Relaxed structures from a DFT study of gaseous InMe2(SiCl3); name: dimethyl(trichlorosilyl)indium

They can include metastable forms and fragments. An ion may have rearranged or come apart. Learned potentials proposed many of the starting structures.

The neutral form of InMe2(SiCl3) (2 C, 3 Cl, 6 H, 1 In and 1 Si atoms, singlet), relaxed in ωB97X-D3(BJ):
13
pbc="F F F"
In -0.155 0.048 -0.259
C 0.549 -1.188 -1.856
H 0.473 -2.249 -1.57
H 1.612 -0.975 -2.048
H -0.017 -1.027 -2.785
C -1.683 1.539 -0.371
H -1.289 2.508 -0.027
H -2.514 1.268 0.3
H -2.075 1.654 -1.391
Cl 1.098 -2.299 2.508
Si 0.99 -0.309 1.995
Cl 2.928 0.385 1.933
Cl 0.083 0.645 3.572

The cation of InMe2(SiCl3) (2 C, 3 Cl, 6 H, 1 In and 1 Si atoms, charge +1, doublet), relaxed in ωB97X-D3(BJ):
13
pbc="F F F"
In -0.37 0.094 -0.723
C 0.643 -1.434 -1.731
H 0.249 -2.41 -1.411
H 1.714 -1.377 -1.489
H 0.502 -1.321 -2.815
C -1.582 1.706 -0.166
H -0.977 2.436 0.391
H -2.4 1.347 0.474
H -2.001 2.183 -1.064
Cl 1.607 -2.169 2.172
Si 0.775 -0.381 1.878
Cl 2.062 0.966 1.048
Cl -0.222 0.36 3.437

The anion of InMe2(SiCl3) (2 C, 3 Cl, 6 H, 1 In and 1 Si atoms, charge -1, doublet), relaxed in ωB97X-D3(BJ):
13
pbc="F F F"
In -0.847 -0.423 -0.18
C 0.462 -1.353 -1.69
H 0.808 -2.347 -1.364
H 1.348 -0.717 -1.861
H -0.068 -1.47 -2.651
C -1.299 1.686 -0.634
H -0.363 2.237 -0.829
H -1.819 2.176 0.206
H -1.939 1.766 -1.529
Cl 1.159 -2.273 2.742
Si 0.562 -0.384 2.025
Cl 2.401 0.669 2.057
Cl -0.406 0.434 3.707

The neutral form of InMe(SiCl3) (1 C, 3 Cl, 3 H, 1 In and 1 Si atoms, doublet), relaxed in ωB97X-D3(BJ):
9
pbc="F F F"
In -0.897 -0.816 0.455
C 0.798 -0.865 1.807
H 1.696 -1.109 1.234
H 0.663 -1.594 2.605
H 0.923 0.13 2.242
Cl -1.822 2.437 -1.225
Si -0.79 0.704 -1.63
Cl -1.673 -0.15 -3.273
Cl 1.101 1.264 -2.216

The cation of InMe(SiCl3) (1 C, 3 Cl, 3 H, 1 In and 1 Si atoms, charge +1, singlet), relaxed in ωB97X-D3(BJ):
9
pbc="F F F"
In -0.166 0.105 -0.176
C -1.505 0.945 -1.551
H -0.958 1.267 -2.439
H -2.002 1.804 -1.096
H -2.25 0.198 -1.833
Cl 2.737 0.546 1.999
Si 1.448 -0.908 1.492
Cl 2.355 -2.434 0.553
Cl 0.342 -1.523 3.051

The anion of InMe(SiCl3) (1 C, 3 Cl, 3 H, 1 In and 1 Si atoms, charge -1, singlet), relaxed in ωB97X-D3(BJ):
9
pbc="F F F"
In -1.139 -1.582 0.542
C 0.645 -0.649 1.572
H 1.553 -0.775 0.971
H 0.811 -1.109 2.553
H 0.499 0.428 1.716
Cl -1.336 2.201 -0.625
Si -0.679 0.333 -1.413
Cl -1.658 0.34 -3.302
Cl 1.303 0.814 -2.014
